Relaxed structures from a DFT study of these cases:
- Cu in place of one Si atom in the top plane of the Si-terminated CoSi2(111) surface
- Cu in place of one Si atom 1.5 Å below the Si-terminated CoSi2(111) surface
- Cu in place of one Si atom 4.5 Å below the Si-terminated CoSi2(111) surface
- Cu in place of one Si atom 6.1 Å below the Si-terminated CoSi2(111) surface

They can include metastable forms, forms that only their symmetry keeps from distorting, and reference structures, such as a clean host or a free molecule. Many lattices were held, and may come from another functional. Learned potentials proposed many of the starting structures, and made any amorphous part.

A slab (16 Co, 1 Cu and 31 Si atoms), relaxed in rev-vdW-DF2 with the first 12 atoms held:
48
Lattice="7.5604 0 0 -3.7802 6.5475 0 0 0 24.3" pbc="T T F"
Si 0 2.183 5.5
Si 3.78 2.183 5.5
Si -1.89 5.456 5.5
Si 1.89 5.456 5.5
Co 1.89 1.091 6.272
Co 5.67 1.091 6.272
Co 0 4.365 6.272
Co 3.78 4.365 6.272
Si 0 0 7.043
Si 3.78 0 7.043
Si -1.89 3.274 7.043
Si 1.89 3.274 7.043
Si 1.894 1.089 8.56
Si 5.668 1.088 8.56
Si 0.001 4.368 8.56
Si 3.781 4.364 8.562
Co -1.89 3.273 9.37
Co 1.892 3.273 9.37
Co -3.779 6.545 9.37
Co 0.001 6.546 9.369
Si 0.002 2.181 10.101
Si 3.782 2.179 10.115
Si -1.887 5.455 10.114
Si 1.89 5.455 10.115
Si -1.887 3.271 11.677
Si 1.894 3.271 11.677
Si -3.777 6.543 11.677
Si 0.003 6.544 11.672
Co 0.004 2.178 12.42
Co 3.784 2.184 12.444
Co -1.891 5.45 12.444
Co 1.898 5.45 12.445
Si 1.89 1.09 13.179
Si 5.679 1.09 13.18
Si 0.004 4.355 13.18
Si 3.784 4.361 13.214
Si 0.006 2.176 14.734
Si 3.786 2.176 14.769
Si -1.884 5.449 14.769
Si 1.897 5.449 14.77
Co 1.87 1.1 15.462
Co 5.702 1.099 15.463
Co 0.006 4.329 15.463
Co 3.786 4.358 15.502
Si 0.006 0 16.172
Si -1.878 3.263 16.172
Si 1.891 3.263 16.172
Cu 0.005 6.541 16.251

A slab (16 Co, 1 Cu and 31 Si atoms), relaxed in rev-vdW-DF2 with the first 12 atoms held:
48
Lattice="7.5604 0 0 -3.7802 6.5475 0 0 0 24.3" pbc="T T F"
Si 0 2.183 5.5
Si 3.78 2.183 5.5
Si -1.89 5.456 5.5
Si 1.89 5.456 5.5
Co 1.89 1.091 6.272
Co 5.67 1.091 6.272
Co 0 4.365 6.272
Co 3.78 4.365 6.272
Si 0 0 7.043
Si 3.78 0 7.043
Si -1.89 3.274 7.043
Si 1.89 3.274 7.043
Si 3.78 4.365 8.545
Si 1.892 1.09 8.558
Si 5.668 1.09 8.558
Si 0 4.367 8.558
Co 3.78 0 9.354
Co 1.908 3.284 9.385
Co 5.652 3.284 9.385
Co 3.78 6.527 9.385
Si 0 2.183 10.077
Si 3.78 2.173 10.158
Si -1.883 5.46 10.158
Si 1.883 5.46 10.158
Si 3.78 0 11.594
Si 1.915 3.289 11.677
Si 5.645 3.289 11.676
Si 3.78 6.52 11.676
Co 0 2.183 12.354
Co 3.78 2.166 12.547
Co -1.876 5.465 12.548
Co 1.876 5.465 12.547
Si 1.795 1.146 13.118
Si 5.765 1.146 13.118
Si 0 4.257 13.118
Si 3.78 4.366 13.359
Cu 3.78 0.001 14.186
Si 0 2.183 14.713
Si 3.78 2.324 14.905
Si -2.013 5.386 14.905
Si 2.012 5.386 14.904
Co 1.892 1.091 15.395
Co 5.668 1.091 15.395
Co 0 4.368 15.395
Co 3.78 4.365 15.851
Si 0 0.092 16.24
Si -1.811 3.229 16.24
Si 1.811 3.229 16.24

A slab (16 Co, 1 Cu and 31 Si atoms), relaxed in rev-vdW-DF2 with the first 12 atoms held:
48
Lattice="7.5604 0 0 -3.7802 6.5475 0 0 0 24.3" pbc="T T F"
Si 0 2.183 5.5
Si 3.78 2.183 5.5
Si -1.89 5.456 5.5
Si 1.89 5.456 5.5
Co 1.89 1.091 6.272
Co 5.67 1.091 6.272
Co 0 4.365 6.272
Co 3.78 4.365 6.272
Si 0 0 7.043
Si 3.78 0 7.043
Si -1.89 3.274 7.043
Si 1.89 3.274 7.043
Si 1.89 1.09 8.56
Si 5.67 1.091 8.561
Si -0.001 4.366 8.56
Si 3.781 4.366 8.56
Co -1.89 3.28 9.369
Co 1.89 3.274 9.373
Co -3.775 6.545 9.369
Co -0.005 6.545 9.369
Si -0.005 2.18 10.103
Si 3.785 2.18 10.103
Si -1.89 5.456 10.134
Si 1.89 5.462 10.104
Si 3.781 0.001 11.672
Si 7.558 0.001 11.672
Si 1.889 3.274 11.695
Si 5.67 3.272 11.672
Co 0.003 2.185 12.423
Co 3.776 2.185 12.423
Co -1.891 5.457 12.425
Co 1.889 5.452 12.423
Si 5.669 1.092 13.15
Si 1.889 1.087 13.221
Si -0.005 4.368 13.222
Si 3.784 4.368 13.221
Si 0.006 2.187 14.728
Si 3.772 2.187 14.727
Si 1.889 5.449 14.728
Cu -1.891 5.456 14.821
Co 5.669 1.091 15.433
Co 1.889 1.141 15.532
Co 0.042 4.34 15.533
Co 3.736 4.34 15.533
Si 3.798 0.012 16.137
Si 7.54 0.012 16.137
Si 5.669 3.252 16.138
Si 1.889 3.274 16.212

A slab (16 Co, 1 Cu and 31 Si atoms), relaxed in rev-vdW-DF2 with the first 12 atoms held:
48
Lattice="7.5604 0 0 -3.7802 6.5475 0 0 0 24.3" pbc="T T F"
Si 0 2.183 5.5
Si 3.78 2.183 5.5
Si -1.89 5.456 5.5
Si 1.89 5.456 5.5
Co 1.89 1.091 6.272
Co 5.67 1.091 6.272
Co 0 4.365 6.272
Co 3.78 4.365 6.272
Si 0 0 7.043
Si 3.78 0 7.043
Si -1.89 3.274 7.043
Si 1.89 3.274 7.043
Si 1.89 1.082 8.552
Si 5.67 1.091 8.57
Si -0.009 4.37 8.552
Si 3.789 4.37 8.552
Co 1.89 3.274 9.342
Co -1.89 3.302 9.385
Co -3.756 6.533 9.385
Co -0.025 6.533 9.385
Si -0.003 2.181 10.085
Si 3.782 2.181 10.085
Si 1.89 5.459 10.085
Si -1.89 5.456 10.245
Si -1.89 3.3 11.694
Si 1.89 3.274 11.657
Si -3.758 6.535 11.694
Si -0.023 6.535 11.694
Co 0.01 2.189 12.377
Co 3.77 2.189 12.377
Co 1.89 5.445 12.377
Co -1.89 5.456 12.649
Si 5.67 1.092 13.104
Si 1.89 1.125 13.198
Si 0.029 4.348 13.198
Si 3.751 4.348 13.198
Si 0.015 2.192 14.679
Si 3.764 2.192 14.679
Si 1.89 5.439 14.679
Co 5.67 1.092 15.384
Co 1.89 1.1 15.483
Co 0.007 4.361 15.483
Co 3.772 4.361 15.483
Si 3.85 0.041 16.109
Si 7.49 0.041 16.109
Si 5.67 3.193 16.11
Si 1.89 3.274 16.09
Cu -1.891 5.457 16.605

A slab (16 Co, 1 Cu and 31 Si atoms), relaxed in rev-vdW-DF2 with the first 12 atoms held:
48
Lattice="7.5604 0 0 -3.7802 6.5475 0 0 0 24.3" pbc="T T F"
Si 0 2.183 5.5
Si 3.78 2.183 5.5
Si -1.89 5.456 5.5
Si 1.89 5.456 5.5
Co 1.89 1.091 6.272
Co 5.67 1.091 6.272
Co 0 4.365 6.272
Co 3.78 4.365 6.272
Si 0 0 7.043
Si 3.78 0 7.043
Si -1.89 3.274 7.043
Si 1.89 3.274 7.043
Si 1.893 1.093 8.559
Si 5.667 1.093 8.559
Si 0 4.365 8.576
Si 3.78 4.362 8.559
Co 0 0 9.339
Co 3.78 0.008 9.366
Co 1.897 3.27 9.366
Co 5.663 3.27 9.366
Si 0 2.182 10.112
Si 3.78 2.183 10.095
Si -1.891 5.457 10.111
Si 1.89 5.457 10.112
Cu 7.559 0.001 11.694
Si -1.889 3.276 11.677
Si 1.887 3.276 11.677
Si -0.001 6.546 11.677
Co -0.001 2.222 12.449
Co 3.779 2.183 12.408
Co -1.857 5.437 12.449
Co 1.855 5.438 12.449
Si 1.886 1.09 13.222
Si 5.673 1.09 13.222
Si -0.001 4.366 13.211
Si 3.779 4.37 13.222
Si 3.779 2.183 14.736
Si -0.001 2.178 14.766
Si -1.896 5.46 14.766
Si 1.894 5.46 14.766
Co 1.892 1.094 15.53
Co 5.666 1.094 15.53
Co -0.001 4.366 15.498
Co 3.779 4.362 15.53
Si -0.001 0.001 16.229
Si -1.889 3.276 16.2
Si 1.887 3.276 16.201
Si -0.001 6.547 16.2

A slab (16 Co, 1 Cu and 31 Si atoms), relaxed in rev-vdW-DF2 with the first 12 atoms held:
48
Lattice="7.5604 0 0 -3.7802 6.5475 0 0 0 24.3" pbc="T T F"
Si 0 2.183 5.5
Si 3.78 2.183 5.5
Si -1.89 5.456 5.5
Si 1.89 5.456 5.5
Co 1.89 1.091 6.272
Co 5.67 1.091 6.272
Co 0 4.365 6.272
Co 3.78 4.365 6.272
Si 0 0 7.043
Si 3.78 0 7.043
Si -1.89 3.274 7.043
Si 1.89 3.274 7.043
Si 1.89 1.091 8.567
Si 5.67 1.088 8.568
Si 0.003 4.367 8.568
Si 3.777 4.367 8.568
Co 0.036 0.021 9.352
Co 3.744 0.021 9.352
Co 1.89 3.232 9.352
Co -1.89 3.274 9.389
Si 0.002 2.181 10.12
Si 3.779 2.182 10.12
Si -1.89 5.458 10.12
Cu 1.89 5.456 10.097
Si 0 0 11.689
Si 3.78 0 11.689
Si -1.89 3.274 11.705
Si 1.89 3.273 11.689
Co -0.01 2.188 12.432
Co 3.791 2.188 12.432
Co -1.89 5.445 12.432
Co 1.89 5.456 12.457
Si 1.891 1.091 13.191
Si 5.671 1.093 13.228
Si -0.002 4.364 13.228
Si 3.782 4.364 13.228
Si -0.006 2.186 14.757
Si 3.786 2.185 14.756
Si -1.89 5.449 14.756
Si 1.89 5.456 14.755
Co 1.89 1.091 15.486
Co 5.67 1.089 15.525
Co 0.002 4.366 15.525
Co 3.778 4.366 15.525
Si 0.007 0.004 16.193
Si 3.773 0.004 16.194
Si -1.891 3.274 16.206
Si 1.89 3.266 16.193
